Relaxed surfaces of Ru4SeTe7 (R3)

Miller indices refer to the conventional cell with roughly a = 9.0 Å, c = 11.0 Å. A slab's termination, or an adsorbate's site, needn't be the most stable one. Unless it was free, the lattice is the bulk crystal's, which may come from another functional.

A (10-11) slab (8 Ru, 2 Se and 14 Te atoms), relaxed in r2SCAN with the first 12 atoms held:
24
Lattice="6.3911 0 0 -0.0332 6.391 0 0 0 25.6454" pbc="T T F"
Te 2.318 0.866 10.415
Te 5.493 2.442 10.419
Ru 6.325 0.066 11.221
Ru 3.114 3.254 11.238
Te 0.715 4.076 12.025
Te 3.912 5.659 12.045
Te 0.719 0.902 13.601
Se 3.888 2.49 13.633
Ru 3.12 0.099 14.415
Ru 6.275 3.277 14.409
Te 2.307 4.063 15.197
Te 5.471 5.671 15.227
Te 0.831 0.905 7.191
Se 4.021 2.373 7.41
Ru 3.13 0.139 8.147
Ru 6.245 3.173 8.139
Te 2.325 4.035 8.741
Te 5.502 5.631 8.768
Te 2.286 0.888 16.858
Te 5.472 2.466 16.854
Ru 6.269 0.039 17.505
Ru 3.054 3.329 17.469
Te 0.772 4.121 18.427
Te 3.957 5.633 18.444

A (10-11) slab (8 Ru, 2 Se and 14 Te atoms), relaxed in r2SCAN with the first 12 atoms held:
24
Lattice="6.3911 0 0 -0.0332 6.391 0 0 0 25.6234" pbc="T T F"
Te 0.786 0.836 10.396
Se 3.955 2.424 10.428
Ru 3.187 0.033 11.211
Ru 6.341 3.211 11.204
Te 2.374 3.997 11.992
Te 5.537 5.605 12.022
Te 2.352 0.833 13.601
Te 5.526 2.409 13.605
Ru 6.358 0.033 14.407
Ru 3.147 3.221 14.424
Te 0.748 4.043 15.211
Te 3.945 5.626 15.231
Te 2.329 0.831 7.218
Te 5.489 2.335 7.241
Ru 0.038 0.038 8.13
Ru 3.242 3.11 8.254
Te 0.799 4.003 8.78
Te 3.994 5.58 8.803
Te 0.755 0.878 16.841
Se 3.935 2.454 16.863
Ru 3.189 0.046 17.475
Ru 6.33 3.301 17.463
Te 2.265 4.082 18.316
Te 5.43 5.621 18.431

A (11-20) slab (12 Ru, 3 Se and 21 Te atoms), relaxed in r2SCAN with the first 14 atoms held:
36
Lattice="6.3911 0 0 0.0664 9.0615 0 0 0 27.9197" pbc="T T F"
Te 0.854 6.799 11.695
Te 4.073 9.06 11.717
Te 0.832 1.118 12.826
Ru 3.211 2.272 12.818
Te 5.61 3.41 12.84
Ru 3.238 6.807 12.848
Te 2.413 4.546 13.942
Te 5.639 6.802 13.991
Te 3.984 1.107 15.089
Ru 0.033 4.531 15.089
Se 2.47 7.95 15.089
Ru 0.083 9.055 15.094
Te 0.821 2.268 16.202
Te 4.039 4.529 16.225
Te 3.537 4.474 7.288
Te 0.793 5.611 8.261
Te 5.54 7.953 8.301
Ru 3.303 6.693 8.517
Ru 3.227 2.393 8.667
Te 5.72 2.3 9.315
Te 2.396 9.06 9.419
Ru 6.425 9.054 10.549
Ru 0.097 4.508 10.593
Se 2.47 3.402 10.672
Te 4.075 5.622 10.652
Te 0.904 5.685 17.288
Ru 3.283 6.827 17.336
Te 5.665 7.968 17.313
Ru 3.174 2.279 17.37
Te 5.564 2.269 18.538
Te 2.538 9.049 18.634
Se 2.32 3.441 19.445
Ru 0.159 4.586 19.422
Ru 0.11 8.996 19.447
Te 3.976 5.606 19.6
Te 0.348 6.804 20.686

A (01-12) slab (12 Ru, 3 Se and 21 Te atoms), relaxed in r2SCAN with the first 14 atoms held:
36
Lattice="6.3911 0 0 0 9.0148 0 0 0 28.0213" pbc="T T F"
Se 3.955 0 11.75
Te 0.781 2.258 11.741
Ru 6.341 0.005 12.855
Te 3.978 3.361 12.876
Ru 6.358 4.507 12.862
Te 2.352 5.643 12.86
Te 2.374 0 13.968
Te 5.526 6.752 13.98
Te 5.537 1.113 15.13
Ru 3.153 2.267 15.138
Te 0.753 3.41 15.132
Ru 3.147 6.744 15.133
Se 3.921 4.507 16.281
Te 0.748 6.766 16.272
Te 0.312 6.692 7.24
Te 2.285 1.189 8.308
Te 3.908 7.871 8.285
Ru 0.062 4.545 8.531
Ru 0.04 8.922 8.451
Te 5.508 2.209 9.432
Te 2.509 4.54 9.356
Ru 3.153 2.217 10.614
Te 5.6 5.621 10.64
Ru 3.224 6.808 10.623
Te 0.826 7.918 10.623
Te 2.335 1.136 17.319
Te 3.988 7.87 17.347
Ru 6.355 -0.001 17.413
Ru 6.273 4.513 17.4
Te 2.301 4.518 18.522
Te 5.59 2.234 18.663
Ru 3.144 2.142 19.458
Ru 3.178 6.903 19.515
Te 5.414 5.582 19.69
Te 0.636 7.926 19.751
Se 3.323 0.055 20.521

A (3-1-21) slab (32 Ru, 8 Se and 56 Te atoms), relaxed in r2SCAN with the first 44 atoms held:
96
Lattice="12.7821 0 0 -0.0996 14.3202 0 0 0 25.8376" pbc="T T F"
Se 3.921 6.127 11.147
Se 10.312 6.127 11.147
Te 5.46 13.251 11.145
Te 11.851 13.251 11.145
Te 3.978 2.535 11.164
Te 10.369 2.535 11.164
Te 5.504 9.686 11.154
Te 11.895 9.686 11.154
Ru 3.18 0.023 11.516
Ru 9.571 0.023 11.516
Ru 6.308 7.178 11.491
Ru 12.699 7.178 11.491
Te 0.753 4.692 11.828
Te 7.144 4.692 11.828
Te 2.34 8.233 11.845
Te 8.732 8.233 11.845
Te 2.285 11.839 11.844
Te 8.676 11.839 11.844
Te 0.781 1.11 11.853
Te 7.172 1.11 11.853
Ru 3.153 4.337 12.914
Ru 9.545 4.337 12.914
Ru 6.291 11.483 12.923
Ru 12.682 11.483 12.923
Se 3.955 0.408 13.999
Se 10.346 0.408 13.999
Te 5.537 3.967 14.007
Te 11.928 3.967 14.007
Te 5.493 7.531 13.997
Te 11.884 7.531 13.997
Te 3.912 11.136 14.016
Te 10.303 11.136 14.016
Ru 6.341 1.458 14.343
Ru 12.732 1.458 14.343
Ru 3.114 8.624 14.368
Ru 9.505 8.624 14.368
Te 2.374 2.513 14.698
Te 8.765 2.513 14.698
Te 2.318 6.119 14.697
Te 8.71 6.119 14.697
Te 0.715 9.711 14.705
Te 7.106 9.711 14.705
Te 0.686 13.293 14.68
Te 7.077 13.293 14.68
Ru 9.165 1.343 7.539
Ru 0.343 8.547 7.506
Te 6.425 1.109 8.044
Te 3.121 8.317 8.048
Te 11.791 1.072 8.153
Te 11.837 4.633 8.177
Te 10.529 8.279 8.161
Te 5.494 4.704 8.28
Se 10.402 11.839 8.356
Se 3.957 11.892 8.436
Ru 12.572 12.927 8.743
Ru 9.644 5.839 8.837
Ru 6.248 12.884 8.771
Ru 3.195 5.806 8.884
Te 7.155 10.431 8.928
Te 2.33 3.3 8.956
Te 7.169 6.872 8.981
Te 0.76 10.506 9.031
Te 2.318 13.949 8.976
Te 8.726 3.338 9.052
Te 0.731 6.68 9.117
Te 8.714 13.767 9.126
Ru 6.39 2.913 10.046
Ru 12.722 2.881 10.005
Ru 9.553 10.058 10.009
Ru 3.099 10.091 10.057
Ru 6.304 5.739 15.809
Ru -0.03 5.761 15.841
Ru 3.101 12.923 15.778
Ru 9.429 12.927 15.82
Te 5.577 1.998 16.748
Se 3.874 9.182 16.672
Te 3.966 5.383 16.832
Se 10.299 9.032 16.771
Te 5.431 12.528 16.807
Te 11.927 1.752 16.869
Te 10.382 5.319 16.913
Te 11.796 12.49 16.896
Ru 12.677 9.998 17.042
Ru 9.502 2.805 17.055
Ru 3.139 2.894 17.096
Ru 6.244 10.067 17.075
Te 8.658 11.019 17.535
Te 0.79 3.93 17.62
Te 0.9 7.582 17.647
Te 2.182 11.134 17.555
Te 8.54 0.361 17.699
Te 7.284 4.043 17.653
Te 3.171 0.364 17.807
Te 6.266 7.563 17.775
Ru 3.537 7.456 18.225
Ru 5.946 0.132 18.358
